Relaxed structures from a DFT study of an extra N atom in amorphous WN

They can include metastable forms, forms that only their symmetry keeps from distorting, and reference structures, such as a clean host or a free molecule. Many lattices were held, and may come from another functional. Learned potentials proposed many of the starting structures, and made any amorphous part.

A cell of the glass after its guest was taken out (56 N and 56 W atoms), relaxed in r2SCAN:
112
Lattice="10.855 -0.295 0.011 -0.2928 10.752 -0.0325 0.0084 -0.0346 11.2535" pbc="T T T"
W 8.32 7.701 0.038
W 2.021 3.013 0.112
N 6.943 9.204 0.287
N 1.261 10.344 0.325
W 4.589 3.489 0.679
W 5.552 8.012 0.779
N 6.108 2.063 0.86
W 10.254 9.238 1.002
N 0.741 7.353 1.082
N 0.374 2.022 1.213
W 1.197 5.335 1.346
W 6.516 5.599 1.297
N 8.44 5.796 1.327
N 3.373 1.919 1.387
N 8.77 2.89 1.412
W 6.414 0.049 1.483
N 3.59 7.547 1.553
W 9.238 0.993 1.935
N 8.58 8.315 2.031
W 9.922 6.836 2.293
N 5.357 4.113 2.484
W 9.638 4.216 2.592
N 5.927 6.998 2.642
W 1.906 7.981 2.582
W 7.031 2.639 2.669
W 3.822 5.724 2.697
W 1.027 2.858 2.898
N 0.174 9.131 2.863
N 2.227 4.514 2.95
W 3.796 0.837 3.051
N 5.977 0.948 3.241
N 3.031 9.673 3.212
N 1.73 1.009 3.339
W 4.745 8.501 3.289
W 7.408 8.131 3.658
W 10.836 -0.167 3.783
N 8.045 4.199 3.86
W 1.029 5.842 4.02
W 7.761 0.306 4.217
N -0.101 3.988 4.157
N 3.809 2.318 4.41
N 4.574 5.477 4.504
N 6.164 9.444 4.535
N 8.817 9.381 4.477
W 5.183 3.66 4.619
N 1.554 7.727 4.583
W 10.339 7.881 4.682
W 8.515 5.663 5.184
W 2.741 9.21 5.262
W 2.303 1.09 5.411
W 3.391 6.685 5.4
N 7.234 7.088 5.388
W 7.72 2.88 5.49
W 10.338 2.316 5.63
N 0.343 0.823 5.691
N 2.031 5.214 5.683
N 10.491 6.101 5.663
N 8.633 1.057 6
W 2.851 3.388 6.111
N 6.425 4.477 6.071
W 5.171 9.538 6.199
W 9.581 9.935 6.237
N 3.764 0.01 6.42
N 6.083 2.035 6.441
N 9.119 4.11 6.475
W 0.422 4.703 6.759
W 6.175 6.308 6.928
N 2.432 7.954 7.048
N 0.248 9.293 7.022
N 4.208 5.837 7.078
W 7.154 0.496 7.479
W 4.476 1.631 7.527
N -0.019 2.743 7.656
N 5.504 8.354 7.729
N 8.352 9.83 7.76
W 6.697 3.484 7.924
N 2.107 3.989 7.913
W 0.574 7.431 7.866
N 9.367 7.436 7.927
W 2.062 9.931 7.858
W 8.664 5.488 8.139
W 4.062 4.294 8.489
W 7.548 7.968 8.475
W 1.79 2.006 8.603
N -0.137 5.482 8.556
W 3.702 7.133 8.586
N 0.725 0.271 8.914
N 3.44 0.595 9.033
W 10.048 9.176 8.961
N 5.193 2.767 9.091
N 8.355 3.695 9.117
W 4.6 9.635 9.2
N 6.61 10.475 9.306
W 10.255 3.121 9.46
W 1.666 5.223 9.561
N 2.772 8.843 9.572
W 6.098 6.02 9.813
N 8.085 6.366 9.787
W 5.947 1.271 10.145
N 9.338 1.543 10.052
N 4.865 7.629 10.177
W 1.345 7.768 10.317
N 3.417 4.264 10.452
N 10.249 8.002 10.549
W 0.207 1.02 10.823
W 8.43 -0.092 10.854
W 7.786 2.892 10.931
N 6.313 4.285 10.932
N 0.428 4.366 10.97
W 3.051 0.572 11.061
W 3.656 6.187 11.177
N 4.628 10.511 11.212

A cell of the glass after its guest was taken out (56 N and 56 W atoms), relaxed in r2SCAN:
112
Lattice="10.855 -0.295 0.011 -0.2928 10.752 -0.0325 0.0084 -0.0346 11.2535" pbc="T T T"
N 4.617 10.494 -0.002
W 1.98 2.939 0.105
W 8.331 7.708 0.079
N 6.948 9.187 0.334
N 1.194 10.336 0.352
W 4.666 3.502 0.741
W 5.475 8.076 0.757
N 6.143 2.051 0.873
W 10.229 9.258 1.049
N 0.706 7.32 1.053
N 0.354 2.026 1.187
N 3.413 1.909 1.301
N 8.752 2.996 1.345
W 1.136 5.325 1.309
W 6.457 5.689 1.32
N 3.477 7.543 1.306
N 8.389 5.877 1.373
W 6.413 0.038 1.529
W 9.27 1.063 1.919
N 8.57 8.349 2.088
W 9.917 6.878 2.357
N 5.405 4.283 2.455
W 1.909 7.996 2.487
W 9.572 4.264 2.599
W 7.088 2.651 2.693
W 3.678 5.856 2.682
N 5.912 7.229 2.651
W 0.987 2.898 2.88
N 2.206 4.535 2.907
N 0.144 9.099 2.898
W 3.924 0.803 3.028
N 3.043 9.679 2.971
N 6.043 0.965 3.284
N 1.829 1.094 3.31
W 4.851 8.755 3.386
W 0.065 0.182 3.811
W 7.494 8.177 3.765
N 8.023 4.227 3.898
W 1.01 5.87 4.016
W 7.842 0.434 4.19
N 10.729 3.715 4.156
N 8.903 9.484 4.445
N 3.953 2.407 4.456
W 5.277 3.758 4.466
N 4.524 5.579 4.457
N 1.607 7.787 4.539
N 6.255 9.526 4.708
W 10.436 8 4.807
W 2.76 9.363 5.034
W 8.638 5.742 5.17
W 2.339 1.227 5.311
W 3.34 6.734 5.385
N 7.236 7.047 5.42
W 7.697 2.885 5.517
W 10.327 2.304 5.599
N 2.029 5.189 5.649
N 0.503 0.861 5.792
N 10.58 6.144 5.752
W 3.004 3.491 6.073
N 6.322 4.388 6.095
N 8.619 1.145 6.173
W 9.513 10.209 6.191
W 5.07 9.591 6.269
N 9.173 4.115 6.408
N 3.537 -0.036 6.479
N 6.129 1.956 6.568
W 0.458 4.657 6.753
W 6.169 6.235 6.931
N 0.161 9.27 6.883
N 4.176 5.782 7.045
N 2.392 7.917 7.039
W 7.156 0.43 7.571
W 4.523 1.47 7.622
N 0.01 2.721 7.632
N 5.473 8.293 7.684
N 8.367 9.712 7.729
W 0.484 7.399 7.793
N 2.145 3.943 7.889
N 9.314 7.372 7.918
W 6.62 3.45 7.973
W 1.982 9.79 7.97
W 8.577 5.442 8.155
W 4.073 4.249 8.549
N 10.693 5.118 8.545
W 3.673 7.082 8.54
W 7.526 7.934 8.48
W 1.79 1.986 8.584
N 0.701 0.22 8.885
W 10.043 9.115 8.903
N 3.371 0.482 9.098
N 8.342 3.653 9.097
N 5.13 2.663 9.169
W 4.581 9.552 9.214
N 6.621 10.334 9.345
W 10.266 3.098 9.421
W 1.646 5.176 9.541
N 2.726 8.755 9.586
W 6.113 5.952 9.817
N 8.091 6.364 9.825
N 9.344 1.485 9.978
N 4.857 7.543 10.132
W 5.973 1.168 10.163
W 1.303 7.645 10.31
N 3.369 4.151 10.495
N 10.26 8.04 10.553
W 0.197 0.996 10.783
W 8.44 -0.119 10.873
W 7.827 2.79 10.869
N 6.381 4.249 10.993
N 0.415 4.32 10.952
W 3.041 0.476 11.105
W 3.716 6.071 11.162

A cell of the glass after its guest was taken out (56 N and 56 W atoms), relaxed in r2SCAN:
112
Lattice="10.855 -0.295 0.011 -0.2928 10.752 -0.0325 0.0084 -0.0346 11.2535" pbc="T T T"
W 1.789 2.925 0.088
W 8.28 7.69 0.096
N 1.225 10.34 0.318
N 6.899 9.157 0.389
W 4.727 3.689 0.539
N 6.102 2.066 0.815
W 5.444 8.002 0.945
W 10.271 9.249 1.032
N 0.276 2.041 1.136
N 0.737 7.383 1.108
N 3.365 2.036 1.176
W 1.092 5.375 1.279
W 6.424 0.096 1.406
N 8.595 3.009 1.381
W 6.418 5.662 1.353
N 8.44 5.864 1.445
N 3.532 7.479 1.455
W 9.202 1.079 1.874
N 8.64 8.386 2.089
N 5.317 4.215 2.431
W 9.943 6.915 2.405
W 3.676 5.614 2.546
W 9.436 4.303 2.595
W 1.983 8.001 2.573
W 6.99 2.598 2.713
N 2.151 4.438 2.828
N 6.13 7.681 2.8
W 3.791 1.001 2.938
W 0.851 2.911 2.852
N 0.233 9.129 2.916
N 1.799 1.05 3.214
N 5.934 0.846 3.278
N 3.182 9.704 3.321
W 5.178 9.435 3.356
W 0.075 0.266 3.73
N 7.95 4.218 3.912
W 7.622 8.178 3.91
W 1.019 5.829 3.992
N 10.662 3.744 4.15
W 7.855 0.475 4.179
N 3.863 2.465 4.286
N 4.692 5.834 4.34
N 9.014 9.575 4.381
W 5.15 3.903 4.537
N 1.698 7.707 4.555
W 10.526 8.054 4.83
N 6.47 9.561 4.933
W 8.741 5.838 5.125
W 2.404 1.118 5.331
W 3.328 6.55 5.409
W 2.833 9.19 5.436
W 7.647 2.875 5.497
N 7.269 7.017 5.523
W 10.272 2.276 5.561
N 2.022 5.076 5.596
N 0.442 0.839 5.694
N 10.626 6.164 5.806
N 4.124 0.26 5.899
N 8.617 1.081 6.137
W 2.955 3.362 6.105
N 6.242 4.355 6.15
W 9.573 10.075 6.235
N 9.132 4.141 6.36
W 5.147 9.588 6.405
N 6.181 1.924 6.606
W 0.432 4.587 6.7
N 0.194 9.202 6.871
W 6.175 6.211 6.979
N 4.155 5.748 7.091
N 2.346 7.836 7.082
W 4.508 1.514 7.543
W 7.2 0.449 7.631
N -0.035 2.682 7.58
N 8.385 9.712 7.749
W 0.45 7.28 7.781
N 5.483 8.212 7.792
N 2.101 3.919 7.881
W 6.588 3.432 8.012
N 9.297 7.334 7.953
W 1.888 9.694 8.001
W 8.516 5.399 8.176
W 1.775 1.947 8.549
N 10.65 5.061 8.489
W 4.01 4.23 8.581
W 3.682 7.053 8.602
W 7.524 7.916 8.552
N 0.643 0.216 8.786
W 10.061 9.039 8.918
N 3.326 0.466 8.965
N 8.342 3.593 9.065
N 5.069 2.682 9.242
W 4.574 9.529 9.215
W 10.271 3.078 9.384
N 6.597 10.264 9.357
W 1.588 5.177 9.519
N 2.747 8.704 9.609
N 9.356 1.444 9.946
W 6.127 5.924 9.859
N 8.112 6.316 9.866
W 5.971 1.18 10.089
N 4.863 7.533 10.215
W 1.288 7.643 10.335
N 3.214 4.15 10.504
N 10.226 7.998 10.605
W 0.189 0.931 10.697
W 8.425 -0.182 10.83
W 7.878 2.69 10.825
N 0.298 4.39 10.946
W 2.997 0.559 10.987
N 6.558 4.294 11.045
N 4.591 10.542 11.144
W 3.654 6.089 11.165

A cell of the glass with one added N atom (57 N and 56 W atoms), relaxed in r2SCAN:
113
Lattice="10.855 -0.295 0.011 -0.2928 10.752 -0.0325 0.0084 -0.0346 11.2535" pbc="T T T"
W 1.843 2.902 0.094
W 8.271 7.698 0.094
N 1.22 10.304 0.34
N 6.896 9.147 0.403
W 4.719 3.623 0.541
N 6.156 2.087 0.844
W 5.445 8.006 0.987
W 10.261 9.215 1.035
N 0.307 2.017 1.134
N 0.66 7.321 1.068
N 3.408 2.03 1.207
N 8.674 3.032 1.331
W 1.042 5.323 1.304
W 6.404 5.637 1.32
W 6.448 0.094 1.409
N 3.504 7.468 1.37
N 8.359 5.889 1.468
W 9.267 1.089 1.864
N 8.613 8.404 2.104
N 5.281 4.249 2.377
W 9.881 6.898 2.407
W 1.92 7.939 2.475
W 9.48 4.29 2.601
W 3.608 5.678 2.568
W 7.11 2.583 2.741
N 2.153 4.43 2.832
N 6.107 7.705 2.793
W 0.89 2.886 2.869
N 0.204 9.109 2.899
N 3.099 9.62 2.932
W 3.858 0.829 2.958
N 5.997 0.853 3.24
N 1.831 1.119 3.219
W 5.18 9.53 3.52
W 0.093 0.226 3.807
N 7.956 4.199 3.918
W 7.566 8.217 3.935
W 0.99 5.83 4.019
N 10.652 3.689 4.138
W 7.967 0.464 4.183
N 4.619 5.726 4.31
N 3.984 2.428 4.416
W 5.268 3.842 4.43
N 9.048 9.528 4.417
N 1.691 7.803 4.512
W 10.531 8.01 4.817
W 2.854 9.488 4.914
N 6.525 9.687 5.062
W 2.322 1.279 5.235
W 8.715 5.821 5.152
N 4.408 8.27 5.188
W 3.298 6.622 5.315
W 7.64 2.84 5.543
N 7.247 7.014 5.518
W 10.283 2.256 5.577
N 1.983 5.084 5.633
N 0.539 0.842 5.825
N 10.644 6.144 5.788
W 3.13 3.51 6
N 6.279 4.346 6.111
N 8.611 1.109 6.203
W 9.558 10.206 6.218
N 9.16 4.098 6.331
N 3.476 0.022 6.474
W 5.054 9.746 6.492
N 6.109 1.892 6.61
W 0.426 4.602 6.74
N 0.189 9.223 6.867
N 4.16 5.719 7.02
W 6.165 6.181 6.979
N 2.39 7.806 7.064
N -0.029 2.687 7.6
W 7.207 0.463 7.696
W 4.484 1.502 7.686
N 5.469 8.254 7.734
N 2.114 3.898 7.841
W 0.487 7.348 7.788
N 8.395 9.699 7.752
N 9.295 7.343 7.925
W 1.999 9.709 7.948
W 6.566 3.428 8.007
W 8.544 5.416 8.151
N 10.647 5.088 8.502
W 3.687 7.038 8.54
W 7.523 7.918 8.514
W 1.756 1.96 8.579
W 3.996 4.226 8.567
N 0.695 0.178 8.825
W 10.058 9.063 8.9
N 8.338 3.607 9.046
N 3.329 0.452 9.082
W 4.602 9.51 9.236
N 5.057 2.692 9.281
W 10.258 3.072 9.394
N 6.619 10.253 9.393
W 1.594 5.162 9.502
N 2.736 8.703 9.566
W 6.112 5.934 9.817
N 8.097 6.33 9.845
N 9.361 1.435 9.944
W 5.995 1.176 10.128
N 4.868 7.534 10.184
W 1.282 7.63 10.303
N 3.208 4.165 10.508
N 10.22 7.997 10.57
W 0.198 0.918 10.723
W 7.876 2.723 10.813
W 8.444 -0.177 10.854
N 0.338 4.343 10.93
N 6.524 4.288 11.005
W 3.015 0.515 11.07
W 3.688 6.071 11.135
N 4.617 10.522 11.211
